Relaxed structures from a DFT study of an adlayer of Me-amd on Ru/Si-terminated CsCl-type RuSi(110)

They can include metastable forms and reference structures, such as a clean host or a free molecule. Learned potentials proposed many of the starting structures, and made any amorphous part.

A slab (C12H27N6Ru32Si32), relaxed in rev-vdW-DF2 with the first 32 atoms held:
109
Lattice="10.1525 0 0 -3.3842 9.5719 0 0 0 25" pbc="T T F"
Ru 0.846 1.196 6
Si 3.384 1.196 6
Ru 5.922 1.196 6
Si 8.46 1.196 6
Si 0 3.59 6
Ru 2.538 3.59 6
Si 5.076 3.59 6
Ru 7.614 3.59 6
Ru -0.846 5.982 6
Si 1.692 5.982 6
Ru 4.23 5.982 6
Si 6.768 5.982 6
Si -1.692 8.375 6
Ru 0.846 8.375 6
Si 3.384 8.375 6
Ru 5.922 8.375 6
Si 0 0 8.072
Ru 2.538 0 8.072
Si 5.076 0 8.072
Ru 7.614 0 8.072
Ru -0.846 2.393 8.072
Si 1.692 2.393 8.072
Ru 4.23 2.393 8.072
Si 6.768 2.393 8.072
Si -1.692 4.786 8.072
Ru 0.846 4.786 8.072
Si 3.384 4.786 8.072
Ru 5.922 4.786 8.072
Ru -2.538 7.179 8.072
Si 0 7.179 8.072
Ru 2.538 7.179 8.072
Si 5.076 7.179 8.072
Ru 0.818 1.172 10.048
Ru 2.501 3.582 10.034
Ru 4.197 5.995 10.043
Ru 5.958 1.132 10.115
Ru 7.574 3.587 10.066
Ru -0.799 5.919 10.1
Ru 0.9 8.303 10.131
Si -1.693 8.392 10.141
Ru 5.884 8.403 10.082
Si 3.364 1.24 10.175
Si 8.454 1.175 10.173
Si 0.024 3.551 10.195
Si 5.034 3.642 10.178
Si 6.723 6.017 10.176
Si 1.725 5.921 10.307
Si 3.401 8.311 10.306
Ru 2.536 0.052 12.085
Ru 9.229 2.381 12.088
Ru 4.239 2.46 12.11
Si 8.407 4.795 12.144
Ru 5.894 4.868 12.124
Ru -2.486 7.213 12.069
Si 0.025 0.014 12.178
Si 5.055 0.056 12.174
Si 6.747 2.469 12.18
Si -0.002 7.214 12.199
Ru 0.811 4.655 12.28
Ru 2.527 7.097 12.343
Ru 4.239 9.537 12.291
Si 1.808 2.437 12.696
Si 3.445 4.811 12.816
Si 5.186 7.262 12.766
N 7.733 0.037 14.445
N 0.402 4.4 14.427
N 1.498 2.357 14.525
H -0.568 6.259 14.547
N 2.386 7.029 14.515
H 2.654 0.635 14.624
N 5.46 7.579 14.587
H 1.64 8.988 14.585
H 6.255 1.505 14.662
N 3.458 4.969 14.664
H 6.401 5.736 14.731
H 4.505 3.183 14.772
C 7.194 1.199 15.145
H 7.882 2.064 15.073
C 0.751 3.319 15.109
C -0.476 5.332 15.124
H -1.499 4.918 15.225
C 2.86 6.032 15.247
C 1.738 8.119 15.242
C 5.04 8.73 15.153
C 1.942 1.183 15.265
C 6.275 6.64 15.347
H 1.113 0.488 15.487
C 4.089 3.931 15.468
H 7.285 7.04 15.552
H 0.716 7.844 15.566
H 3.373 3.41 16.124
H 4.915 4.32 16.088
H -0.111 5.587 16.135
H 2.307 8.435 16.132
H 6.972 0.998 16.206
H 2.46 1.446 16.204
H 5.802 6.351 16.302
C 0.294 3.138 16.539
H -0.798 3.258 16.607
C 5.407 9.014 16.595
H 8.994 0.509 16.742
C 2.753 6.069 16.756
H 0.557 2.152 16.931
H 6.299 8.453 16.895
H 1.764 6.422 17.074
H 0.739 3.898 17.2
H 2.93 5.086 17.201
H 3.495 6.764 17.182
H 4.592 8.738 17.285

A slab (C12H27N6Ru32Si32), relaxed in rev-vdW-DF2 with the first 32 atoms held:
109
Lattice="10.1525 0 0 -3.3842 9.5719 0 0 0 25" pbc="T T F"
Ru 0.846 1.196 6
Si 3.384 1.196 6
Ru 5.922 1.196 6
Si 8.46 1.196 6
Si 0 3.59 6
Ru 2.538 3.59 6
Si 5.076 3.59 6
Ru 7.614 3.59 6
Ru -0.846 5.982 6
Si 1.692 5.982 6
Ru 4.23 5.982 6
Si 6.768 5.982 6
Si -1.692 8.375 6
Ru 0.846 8.375 6
Si 3.384 8.375 6
Ru 5.922 8.375 6
Si 0 0 8.072
Ru 2.538 0 8.072
Si 5.076 0 8.072
Ru 7.614 0 8.072
Ru -0.846 2.393 8.072
Si 1.692 2.393 8.072
Ru 4.23 2.393 8.072
Si 6.768 2.393 8.072
Si -1.692 4.786 8.072
Ru 0.846 4.786 8.072
Si 3.384 4.786 8.072
Ru 5.922 4.786 8.072
Ru -2.538 7.179 8.072
Si 0 7.179 8.072
Ru 2.538 7.179 8.072
Si 5.076 7.179 8.072
Ru 0.833 8.353 10.039
Ru 0.789 1.225 10.137
Ru 5.973 1.193 10.083
Ru 2.488 3.627 10.098
Ru 7.617 3.58 10.146
Ru 4.285 5.944 10.103
Ru -0.855 5.984 10.114
Si 3.414 1.182 10.155
Si -0.008 3.586 10.212
Si 5.08 3.583 10.194
Si 1.695 5.995 10.162
Si 6.779 5.979 10.211
Si -1.685 8.389 10.208
Si 3.348 8.4 10.2
Ru 5.925 8.377 10.161
Si 8.446 1.185 10.288
Ru 2.604 0.034 12.106
Ru 4.202 2.383 12.085
Si -1.675 4.793 12.121
Ru 2.545 7.149 12.092
Si 5.068 7.15 12.128
Si 0.052 0.025 12.223
Si 6.71 2.326 12.207
Si 1.725 2.382 12.232
Ru 0.813 4.808 12.221
Si 3.386 4.77 12.182
Si 0.05 7.26 12.162
Ru -0.819 2.46 12.308
Ru 5.961 4.815 12.268
Ru 7.618 7.141 12.257
Ru 4.126 9.505 12.321
Si 5.056 0.14 12.829
N 0.863 4.678 14.327
N -0.575 2.833 14.424
N 6.263 4.898 14.373
N 7.712 6.742 14.352
H 1.82 6.53 14.479
H 6.033 8.472 14.527
N 4.001 8.96 14.458
H 4.719 3.512 14.606
H -1.501 8.589 14.585
N 5.201 0.107 14.67
H 7.988 1.55 14.79
H 3.412 1.139 14.879
C 0.281 3.684 15.004
C 7.122 5.722 14.988
C 1.709 5.606 15.069
H 4.965 7.165 15.052
C -1.614 7.648 15.14
C 5.118 8.261 15.084
C 5.565 3.906 15.185
H 2.731 5.205 15.23
C 2.927 9.132 15.209
C 8.864 1.934 15.315
H -0.593 7.246 15.298
H 6.208 3.039 15.434
C 4.135 0.617 15.524
H 9.483 1.063 15.603
H 5.172 4.335 16.126
H 1.279 5.878 16.05
H -2.056 7.882 16.126
H 5.279 8.563 16.133
H 0.209 9.391 16.06
H 8.526 2.436 16.241
H 4.524 1.338 16.265
C 0.649 3.48 16.465
C 7.442 5.491 16.454
H 1.684 3.792 16.645
H 0.569 2.422 16.741
H 7.326 4.434 16.72
H -1.678 5.784 16.677
C 2.908 8.7 16.657
H 3.302 7.678 16.759
H 6.779 6.076 17.114
H 1.893 8.717 17.066
H 0.002 4.053 17.15
H 3.538 9.357 17.279

A slab (C12H27N6Ru32Si32), relaxed in rev-vdW-DF2 with the first 32 atoms held:
109
Lattice="10.1525 0 0 -3.3842 9.5719 0 0 0 25" pbc="T T F"
Ru 0.846 1.196 6
Si 3.384 1.196 6
Ru 5.922 1.196 6
Si 8.46 1.196 6
Si 0 3.59 6
Ru 2.538 3.59 6
Si 5.076 3.59 6
Ru 7.614 3.59 6
Ru -0.846 5.982 6
Si 1.692 5.982 6
Ru 4.23 5.982 6
Si 6.768 5.982 6
Si -1.692 8.375 6
Ru 0.846 8.375 6
Si 3.384 8.375 6
Ru 5.922 8.375 6
Si 0 0 8.072
Ru 2.538 0 8.072
Si 5.076 0 8.072
Ru 7.614 0 8.072
Ru -0.846 2.393 8.072
Si 1.692 2.393 8.072
Ru 4.23 2.393 8.072
Si 6.768 2.393 8.072
Si -1.692 4.786 8.072
Ru 0.846 4.786 8.072
Si 3.384 4.786 8.072
Ru 5.922 4.786 8.072
Ru -2.538 7.179 8.072
Si 0 7.179 8.072
Ru 2.538 7.179 8.072
Si 5.076 7.179 8.072
Ru 0.819 1.172 10.048
Ru 2.501 3.582 10.034
Ru 4.197 5.995 10.043
Ru 5.958 1.132 10.115
Ru 7.575 3.587 10.066
Ru -0.799 5.919 10.1
Ru 0.9 8.304 10.131
Si -1.692 8.393 10.141
Ru 5.884 8.403 10.082
Si 3.364 1.24 10.175
Si 8.455 1.176 10.173
Si 0.025 3.552 10.194
Si 5.034 3.642 10.178
Si 6.724 6.018 10.176
Si 1.725 5.922 10.307
Si 3.402 8.312 10.306
Ru 2.538 0.053 12.085
Ru 9.232 2.382 12.087
Ru 4.239 2.461 12.11
Si 8.408 4.795 12.145
Ru 5.896 4.869 12.123
Ru -2.485 7.213 12.068
Si 0.026 0.015 12.177
Si 5.056 0.057 12.175
Si 6.748 2.47 12.179
Si 0 7.215 12.199
Ru 0.812 4.658 12.28
Ru 2.53 7.098 12.343
Ru 4.24 9.54 12.291
Si 1.807 2.438 12.695
Si 3.446 4.812 12.814
Si 5.189 7.264 12.765
N 7.74 0.041 14.445
N 0.408 4.406 14.427
N 1.499 2.361 14.524
H -0.559 6.267 14.547
N 2.394 7.03 14.516
H 2.648 0.634 14.62
N 5.464 7.581 14.587
H 1.649 8.99 14.586
H 6.268 1.516 14.663
N 3.462 4.968 14.662
H 6.405 5.738 14.73
H 4.492 3.172 14.767
C 7.206 1.205 15.145
H 7.897 2.067 15.074
C 0.757 3.326 15.11
C -0.466 5.341 15.125
H -1.489 4.929 15.231
C 2.869 6.033 15.246
C 1.75 8.122 15.245
C 5.046 8.734 15.152
C 1.943 1.187 15.265
C 6.277 6.642 15.347
H 1.113 0.496 15.495
C 4.091 3.927 15.465
H 7.287 7.042 15.554
H 0.731 7.848 15.575
H 3.377 3.416 16.13
H 4.928 4.31 16.073
H -0.097 5.598 16.134
H 2.325 8.439 16.131
H 6.983 1.005 16.206
H 2.47 1.451 16.199
H 5.803 6.351 16.3
C 0.305 3.149 16.542
H -0.788 3.261 16.612
C 5.416 9.019 16.594
H 9.013 0.513 16.735
C 2.771 6.073 16.756
H 0.577 2.168 16.94
H 6.301 8.451 16.897
H 1.782 6.424 17.078
H 0.744 3.917 17.198
H 2.953 5.092 17.203
H 3.512 6.772 17.176
H 4.597 8.755 17.284

A slab (C16H36N8Ru32Si32), relaxed in rev-vdW-DF2 with the first 32 atoms held:
124
Lattice="10.1525 0 0 -3.3842 9.5719 0 0 0 25" pbc="T T F"
Ru 0.846 1.196 6
Si 3.384 1.196 6
Ru 5.922 1.196 6
Si 8.46 1.196 6
Si 0 3.59 6
Ru 2.538 3.59 6
Si 5.076 3.59 6
Ru 7.614 3.59 6
Ru -0.846 5.982 6
Si 1.692 5.982 6
Ru 4.23 5.982 6
Si 6.768 5.982 6
Si -1.692 8.375 6
Ru 0.846 8.375 6
Si 3.384 8.375 6
Ru 5.922 8.375 6
Si 0 0 8.072
Ru 2.538 0 8.072
Si 5.076 0 8.072
Ru 7.614 0 8.072
Ru -0.846 2.393 8.072
Si 1.692 2.393 8.072
Ru 4.23 2.393 8.072
Si 6.768 2.393 8.072
Si -1.692 4.786 8.072
Ru 0.846 4.786 8.072
Si 3.384 4.786 8.072
Ru 5.922 4.786 8.072
Ru -2.538 7.179 8.072
Si 0 7.179 8.072
Ru 2.538 7.179 8.072
Si 5.076 7.179 8.072
Ru 0.853 1.185 10.146
Ru 2.55 3.554 10.071
Ru 7.634 3.564 10.124
Ru -0.899 5.991 10.059
Ru 4.284 5.972 10.068
Ru 0.835 8.414 10.069
Ru 5.9 8.398 10.131
Si 3.382 1.196 10.241
Ru 5.913 1.206 10.151
Si 8.456 1.192 10.224
Si 0.005 3.607 10.197
Si 1.69 5.986 10.157
Si 6.768 5.981 10.188
Si 3.381 8.359 10.204
Si 5.042 3.619 10.256
Si -1.653 8.347 10.26
Si 6.734 2.411 12.115
Si 1.681 2.51 12.128
Ru 0.86 4.875 12.1
Ru 2.527 7.096 12.103
Si 1.688 9.451 12.139
Si -3.356 9.556 12.117
Ru 6.022 4.796 12.24
Si -1.579 4.856 12.161
Si 4.972 7.117 12.186
Ru 7.526 7.166 12.24
Ru 7.615 0.048 12.289
Ru 9.296 2.344 12.266
Ru 4.174 2.456 12.297
Ru -0.796 9.504 12.3
Si 3.398 4.77 12.78
Si 0.018 7.208 12.843
N 7.681 0.337 14.414
H 1.88 1.959 14.438
N 9.177 2.135 14.376
N 6.623 4.825 14.36
N 7.074 7.101 14.365
H 4.914 0.492 14.477
N 4.237 2.452 14.466
H 6.68 2.766 14.536
H 6.643 9.122 14.483
N -0.934 9.538 14.466
N 3.41 4.601 14.621
H 2.765 8.516 14.611
H 0.679 3.399 14.697
N 0.008 7.433 14.68
H -0.876 4.168 14.821
H 2.861 6.57 14.788
H 0.852 5.565 14.927
C 6.877 5.955 15.009
C 1.842 1.111 15.12
C 8.46 1.225 15.05
C -0.342 3.241 15.071
C 4.797 1.319 15.173
C 3.825 3.463 15.207
C 6.737 3.642 15.178
C 6.759 8.272 15.153
C -0.497 8.554 15.233
C 3.559 8.953 15.226
H 0.791 0.926 15.354
C 3.385 5.82 15.393
C 0.35 6.322 15.545
H 5.783 1.567 15.578
H 4.411 6.183 15.565
H 4.192 8.121 15.554
H 7.685 3.614 15.721
H 5.818 8.131 15.695
H 5.953 3.574 15.943
H -2.645 8.529 15.909
H 4.191 0.971 16.014
H 2.339 1.415 16.05
H -0.547 5.865 15.993
H 3.105 9.388 16.132
H -0.305 3.147 16.17
H 2.877 5.72 16.363
H 1.025 6.619 16.36
C 6.942 5.916 16.532
C 8.527 1.163 16.57
C 3.735 3.415 16.722
C -0.486 8.61 16.75
H 8.444 0.131 16.924
H 7.728 5.221 16.864
H 9.473 1.559 16.956
H 7.71 1.738 17.04
H 2.684 3.556 17.025
H 6.001 5.547 16.969
H 7.153 6.893 16.972
H 4.097 2.477 17.148
H 0.555 8.63 17.115
H 4.309 4.23 17.184
H -0.948 7.708 17.174
H -1.011 9.478 17.157

A slab (C16H36N8Ru32Si32), relaxed in rev-vdW-DF2 with the first 32 atoms held:
124
Lattice="10.1525 0 0 -3.3842 9.5719 0 0 0 25" pbc="T T F"
Ru 0.846 1.196 6
Si 3.384 1.196 6
Ru 5.922 1.196 6
Si 8.46 1.196 6
Si 0 3.59 6
Ru 2.538 3.59 6
Si 5.076 3.59 6
Ru 7.614 3.59 6
Ru -0.846 5.982 6
Si 1.692 5.982 6
Ru 4.23 5.982 6
Si 6.768 5.982 6
Si -1.692 8.375 6
Ru 0.846 8.375 6
Si 3.384 8.375 6
Ru 5.922 8.375 6
Si 0 0 8.072
Ru 2.538 0 8.072
Si 5.076 0 8.072
Ru 7.614 0 8.072
Ru -0.846 2.393 8.072
Si 1.692 2.393 8.072
Ru 4.23 2.393 8.072
Si 6.768 2.393 8.072
Si -1.692 4.786 8.072
Ru 0.846 4.786 8.072
Si 3.384 4.786 8.072
Ru 5.922 4.786 8.072
Ru -2.538 7.179 8.072
Si 0 7.179 8.072
Ru 2.538 7.179 8.072
Si 5.076 7.179 8.072
Ru 0.839 1.208 10.147
Ru 2.56 3.568 10.13
Ru 7.625 3.552 10.069
Ru -0.793 5.974 10.06
Ru 4.176 5.993 10.068
Ru 0.827 8.401 10.124
Ru 5.911 8.412 10.071
Si 3.389 1.202 10.223
Ru 5.932 1.187 10.15
Si 8.462 1.198 10.241
Si 5.08 3.608 10.204
Si 1.693 5.984 10.189
Si 6.77 5.981 10.158
Si -1.697 8.359 10.197
Si -0.038 3.619 10.259
Si 3.419 8.347 10.257
Si 1.664 2.41 12.116
Si 6.772 2.516 12.136
Ru 5.934 4.872 12.103
Ru 7.602 7.092 12.101
Si 6.778 9.456 12.129
Si 1.727 9.555 12.115
Ru 0.936 4.799 12.241
Si 3.49 4.85 12.187
Si -0.112 7.11 12.163
Ru 2.438 7.169 12.242
Ru 2.551 0.052 12.267
Ru 4.232 2.348 12.285
Ru 9.255 2.463 12.298
Ru 4.285 9.509 12.298
Si 8.445 4.762 12.839
Si 5.065 7.197 12.79
N 2.674 0.268 14.376
H 9.92 0.428 14.44
N 4.169 2.065 14.41
N 1.395 4.861 14.367
N 1.844 7.137 14.363
H 6.91 1.905 14.476
N -0.766 2.431 14.462
H 1.825 2.841 14.483
H 1.78 9.196 14.54
N 4.212 9.52 14.468
H 5.694 3.467 14.593
N 5.051 7.376 14.631
N 8.455 4.54 14.677
H -2.375 8.594 14.722
H 5.619 5.413 14.81
H -0.826 7.809 14.817
H 7.628 6.415 14.921
C 3.39 1.179 15.048
C 1.592 6.006 15.012
C -0.157 1.283 15.109
C -1.346 8.74 15.078
C 7.037 1.082 15.175
C 4.902 3.033 15.212
C -1.198 3.416 15.23
C 1.702 3.687 15.155
C 1.723 8.32 15.18
C 4.63 8.514 15.212
H 0.905 1.453 15.299
C 5.099 6.165 15.415
H 4.263 3.867 15.524
C 8.13 5.657 15.539
H 6.057 0.832 15.593
H 4.078 5.798 15.609
H 2.637 3.826 15.708
H 0.772 8.343 15.719
H 0.946 3.426 15.902
H 2.502 8.39 15.95
H 7.653 1.436 16.006
H -1.116 6.109 15.973
H 9.528 0.999 16.06
H 5.356 2.611 16.123
H -1.362 8.833 16.178
H 7.462 5.371 16.363
H 5.621 6.281 16.375
C 1.53 6.043 16.535
C 3.309 1.24 16.568
C 8.942 3.363 16.747
C 4.72 8.569 16.727
H 2.322 0.928 16.93
H 3.476 2.258 16.934
H 0.746 6.74 16.87
H 4.06 0.589 17.047
H 1.317 5.066 16.974
H 2.472 6.41 16.971
H 5.773 8.437 17.03
H 7.901 3.354 17.111
H 4.352 9.507 17.149
H -0.695 2.492 17.157
H -0.74 4.261 17.17
H 4.152 7.751 17.193

A slab (C16H36N8Ru32Si32), relaxed in rev-vdW-DF2 with the first 32 atoms held:
124
Lattice="10.1525 0 0 -3.3842 9.5719 0 0 0 25" pbc="T T F"
Ru 0.846 1.196 6
Si 3.384 1.196 6
Ru 5.922 1.196 6
Si 8.46 1.196 6
Si 0 3.59 6
Ru 2.538 3.59 6
Si 5.076 3.59 6
Ru 7.614 3.59 6
Ru -0.846 5.982 6
Si 1.692 5.982 6
Ru 4.23 5.982 6
Si 6.768 5.982 6
Si -1.692 8.375 6
Ru 0.846 8.375 6
Si 3.384 8.375 6
Ru 5.922 8.375 6
Si 0 0 8.072
Ru 2.538 0 8.072
Si 5.076 0 8.072
Ru 7.614 0 8.072
Ru -0.846 2.393 8.072
Si 1.692 2.393 8.072
Ru 4.23 2.393 8.072
Si 6.768 2.393 8.072
Si -1.692 4.786 8.072
Ru 0.846 4.786 8.072
Si 3.384 4.786 8.072
Ru 5.922 4.786 8.072
Ru -2.538 7.179 8.072
Si 0 7.179 8.072
Ru 2.538 7.179 8.072
Si 5.076 7.179 8.072
Ru 0.834 1.214 10.147
Ru 7.627 3.546 10.07
Ru 2.563 3.568 10.131
Ru -0.79 5.973 10.059
Ru 4.179 5.994 10.072
Ru 0.823 8.401 10.124
Ru 5.912 8.41 10.067
Si 3.388 1.203 10.227
Ru 5.927 1.187 10.154
Si 8.463 1.202 10.242
Si 5.08 3.599 10.202
Si 1.694 5.986 10.191
Si 6.775 5.974 10.153
Si 3.413 8.345 10.248
Si -1.699 8.36 10.192
Si -0.041 3.62 10.262
Si 1.661 2.414 12.116
Ru 5.94 4.852 12.096
Ru 7.604 7.09 12.091
Si 6.77 9.46 12.126
Si 1.712 9.551 12.114
Si 6.771 2.499 12.154
Ru 0.939 4.801 12.24
Si 3.492 4.843 12.184
Si -0.11 7.111 12.169
Ru 2.431 7.174 12.244
Ru 2.532 0.051 12.264
Ru 4.219 2.345 12.3
Ru 9.254 2.475 12.312
Ru 4.288 9.494 12.282
Si 5.078 7.178 12.727
Si -1.694 4.788 12.85
N 2.573 0.289 14.378
N 4.098 2.061 14.436
N 1.432 4.847 14.356
N 1.879 7.125 14.39
N 4.199 9.417 14.422
H -0.115 0.505 14.48
N -0.768 2.473 14.486
H 1.58 2.782 14.509
H 1.481 9.145 14.533
H 5.912 1.014 14.644
N 5.076 7.299 14.565
H 7.408 1.903 14.749
H 5.701 3.366 14.668
N 8.469 4.589 14.695
H 5.644 5.329 14.7
H -2.444 8.56 14.658
H -0.877 7.829 14.818
H 7.588 6.441 14.936
C 6.927 0.97 15.035
C 1.656 5.975 15.02
C 3.304 1.176 15.062
C 1.669 3.659 15.143
C -1.437 8.742 15.057
C -0.264 1.308 15.198
C 1.628 8.299 15.2
C 4.622 8.416 15.164
C 4.901 2.938 15.281
C -1.21 3.459 15.25
H 4.023 5.668 15.334
C 5.055 6.05 15.285
H 2.675 3.681 15.566
C 8.096 5.693 15.558
H 0.699 1.514 15.685
H 4.322 3.779 15.688
H 0.72 8.187 15.804
H 2.437 8.546 15.896
H 9.202 0.954 15.972
H 0.981 3.551 15.994
H -1.171 6.165 16.018
H 6.862 0.922 16.134
H 5.353 2.424 16.143
H -1.503 8.831 16.154
H 5.462 6.112 16.304
H 7.414 5.382 16.363
C 1.686 5.921 16.545
C 3.265 1.205 16.583
C 4.707 8.432 16.679
C 8.862 3.341 16.76
H 2.466 5.224 16.889
H 4.112 0.645 17.016
H 2.343 0.773 16.983
H 3.329 2.233 16.957
H 0.734 5.551 16.953
H 1.891 6.894 16.999
H 5.736 8.166 16.972
H 7.817 3.133 17.052
H 4.039 7.683 17.129
H 4.473 9.402 17.125
H -0.662 2.543 17.161
H -1.001 4.277 17.252

A slab (C16H36N8Ru32Si32), relaxed in rev-vdW-DF2 with the first 32 atoms held:
124
Lattice="10.1525 0 0 -3.3842 9.5719 0 0 0 25" pbc="T T F"
Ru 0.846 1.196 6
Si 3.384 1.196 6
Ru 5.922 1.196 6
Si 8.46 1.196 6
Si 0 3.59 6
Ru 2.538 3.59 6
Si 5.076 3.59 6
Ru 7.614 3.59 6
Ru -0.846 5.982 6
Si 1.692 5.982 6
Ru 4.23 5.982 6
Si 6.768 5.982 6
Si -1.692 8.375 6
Ru 0.846 8.375 6
Si 3.384 8.375 6
Ru 5.922 8.375 6
Si 0 0 8.072
Ru 2.538 0 8.072
Si 5.076 0 8.072
Ru 7.614 0 8.072
Ru -0.846 2.393 8.072
Si 1.692 2.393 8.072
Ru 4.23 2.393 8.072
Si 6.768 2.393 8.072
Si -1.692 4.786 8.072
Ru 0.846 4.786 8.072
Si 3.384 4.786 8.072
Ru 5.922 4.786 8.072
Ru -2.538 7.179 8.072
Si 0 7.179 8.072
Ru 2.538 7.179 8.072
Si 5.076 7.179 8.072
Ru -0.877 5.996 10.029
Ru 4.244 6 10.036
Ru 7.649 3.543 10.095
Ru 2.537 3.553 10.072
Ru 0.837 8.427 10.071
Ru 5.914 8.383 10.141
Ru 0.856 1.177 10.163
Ru 5.927 1.196 10.16
Si 8.466 1.197 10.244
Si -0.029 3.623 10.215
Si 5.042 3.613 10.178
Si 1.665 5.979 10.164
Si 6.794 5.958 10.164
Si 3.379 8.366 10.191
Si 3.38 1.185 10.254
Si -1.644 8.331 10.26
Si 6.765 2.441 12.099
Si 1.693 2.491 12.134
Ru 5.899 4.803 12.08
Ru 0.804 4.852 12.125
Ru 2.519 7.12 12.089
Si -3.346 9.535 12.125
Si 5.001 7.143 12.158
Ru 7.605 7.113 12.239
Si 1.698 9.476 12.157
Ru 7.651 0.032 12.308
Ru 9.296 2.377 12.3
Ru 4.188 2.464 12.267
Ru -0.792 9.48 12.315
Si 3.337 4.767 12.668
Si 8.422 4.779 12.696
Si 0.015 7.144 12.804
N 9.396 2.048 14.446
N 4.333 2.579 14.403
N 7.314 7.088 14.366
N 7.805 0.32 14.466
H 5.979 1.366 14.532
H 1.893 1.827 14.503
H 7.119 2.826 14.475
H 0.699 3.535 14.544
N 3.467 4.701 14.517
N 7.705 4.81 14.466
H 6.837 9.106 14.459
N -0.83 9.437 14.479
H 3.016 6.701 14.616
N 0.108 7.333 14.656
H 2.809 8.599 14.708
H 1.041 5.501 14.854
H 4.496 0.556 14.962
C 8.637 1.163 15.103
C 5.031 1.501 15.055
C 3.919 3.591 15.132
C 7.407 5.989 15.067
H 4.663 6.311 15.128
C 6.832 8.231 15.102
C 2.053 1.014 15.206
C -0.021 3.049 15.214
C 7.148 3.666 15.166
C 3.613 5.971 15.182
C -0.368 8.45 15.231
C 3.601 9.04 15.321
H 5.806 8.039 15.432
H 6.126 3.886 15.479
C 0.562 6.248 15.501
H -0.679 3.843 15.587
H 1.096 0.786 15.693
H 4.17 8.22 15.783
H 2.742 1.363 15.984
H -0.277 5.758 16.025
H -2.729 8.461 16
H 5.26 1.696 16.115
H 0.534 2.653 16.078
H 7.723 3.369 16.056
H 6.517 0.011 16.157
H 3.288 5.97 16.234
H 1.288 6.586 16.255
C 8.674 1.089 16.623
C 3.867 3.585 16.65
C 7.154 5.997 16.563
C -0.291 8.565 16.742
H 6.076 6.067 16.788
H 8.817 0.054 16.963
H 2.923 4.05 16.971
H 7.544 5.097 17.049
H 7.624 6.869 17.033
H 0.707 8.938 17.035
H 7.719 1.431 17.055
H 9.466 1.704 17.058
H 3.901 2.576 17.072
H 4.69 4.162 17.102
H -0.427 7.591 17.225
H -1.034 9.256 17.151

A slab (C20H45N10Ru32Si32), relaxed in rev-vdW-DF2 with the first 32 atoms held:
139
Lattice="10.1525 0 0 -3.3842 9.5719 0 0 0 25" pbc="T T F"
Ru 0.846 1.196 6
Si 3.384 1.196 6
Ru 5.922 1.196 6
Si 8.46 1.196 6
Si 0 3.59 6
Ru 2.538 3.59 6
Si 5.076 3.59 6
Ru 7.614 3.59 6
Ru -0.846 5.982 6
Si 1.692 5.982 6
Ru 4.23 5.982 6
Si 6.768 5.982 6
Si -1.692 8.375 6
Ru 0.846 8.375 6
Si 3.384 8.375 6
Ru 5.922 8.375 6
Si 0 0 8.072
Ru 2.538 0 8.072
Si 5.076 0 8.072
Ru 7.614 0 8.072
Ru -0.846 2.393 8.072
Si 1.692 2.393 8.072
Ru 4.23 2.393 8.072
Si 6.768 2.393 8.072
Si -1.692 4.786 8.072
Ru 0.846 4.786 8.072
Si 3.384 4.786 8.072
Ru 5.922 4.786 8.072
Ru -2.538 7.179 8.072
Si 0 7.179 8.072
Ru 2.538 7.179 8.072
Si 5.076 7.179 8.072
Ru 5.931 1.187 10.049
Ru 7.591 3.682 10.039
Ru 4.262 5.98 10.038
Ru 5.978 8.408 9.998
Ru 0.859 1.215 10.072
Si 8.423 1.172 10.135
Ru -0.787 5.971 10.087
Si 3.386 8.314 10.117
Ru 0.757 8.465 10.109
Ru 2.596 3.607 10.156
Si 1.676 5.907 10.162
Si 6.728 6.032 10.204
Si -1.695 8.422 10.177
Si 3.405 1.285 10.33
Si 0.004 3.539 10.25
Si 5.115 3.577 10.357
Ru 2.406 7.12 12.031
Ru 9.036 2.277 12.109
Si 8.414 4.714 12.121
Ru -2.477 7.218 12.096
Si -0.072 7.208 12.135
Ru 4.288 9.309 12.066
Si 6.766 9.534 12.132
Si 1.825 9.518 12.158
Ru 2.494 0.171 12.293
Ru 4.598 2.266 12.332
Ru 0.745 4.743 12.28
Ru 5.924 4.955 12.278
Si 3.306 4.662 12.427
Si 1.178 2.192 12.837
Si 4.725 6.971 12.761
Si 6.831 1.71 13.296
H 3.885 2.18 14.077
N 3.136 4.185 14.192
N 2.649 0.16 14.417
N 1.051 5.079 14.433
N 6.234 5.29 14.414
H 0.668 8.174 14.392
H 4.792 9.07 14.408
H 8.004 4.16 14.467
N 4.557 6.842 14.579
H 9.298 0.768 14.686
N 1.146 1.905 14.653
C 4.022 3.159 14.669
H 5.06 3.472 14.73
H -0.695 6.21 14.702
H 3.012 8.245 14.684
H -0.635 2.96 14.878
C 2.159 4.643 14.996
C 8.38 0.336 15.083
N 7.226 1.259 15.055
C 0.222 8.872 15.105
C 1.919 0.93 15.201
C 7.255 4.566 15.153
C 5.453 6.042 15.183
C 0.09 5.736 15.303
C 3.471 7.48 15.322
C 0.15 2.532 15.513
H 3.723 2.766 15.644
H 2.683 6.76 15.566
H 1.03 9.483 15.554
H 6.812 3.722 15.702
H 7.757 5.212 15.884
H 0.566 6.511 15.918
H -0.276 8.292 15.895
H -0.387 5.023 15.992
H 5.167 9.493 16.088
H -0.303 1.788 16.164
H 0.553 3.315 16.157
H 3.821 7.958 16.248
C 6.737 1.6 16.33
N 5.463 1.64 16.538
C 2.411 4.622 16.489
C 1.905 0.739 16.688
H 3.447 4.904 16.7
C 5.606 6.038 16.669
H 2.27 3.615 16.904
H 1.746 5.297 17.04
H 6.492 6.644 16.966
H -2.158 9.475 16.99
H 2.9 0.483 17.063
H 8.351 2.798 17.13
H 5.745 5.022 17.063
H 1.558 1.632 17.22
H 4.771 6.524 17.177
C 7.744 1.929 17.417
H 8.407 1.073 17.632
C 4.968 2.104 17.826
H 3.883 2.258 17.765
H 5.412 3.059 18.162
H -0.806 7.52 18.198
N -2.821 8.02 18.346
H 7.244 2.172 18.36
N 5.124 8.589 18.465
H 3.078 8.964 18.543
H 5.14 1.362 18.628
C -1.611 7.524 18.954
C 6.224 8.151 19.081
C 3.893 8.645 19.214
H -1.696 6.482 19.333
H 3.59 7.668 19.65
H -1.243 8.136 19.804
H 3.91 9.364 20.063
C 6.177 7.773 20.555
H 5.574 6.86 20.693
H 7.168 7.587 20.981
H 5.69 8.562 21.148
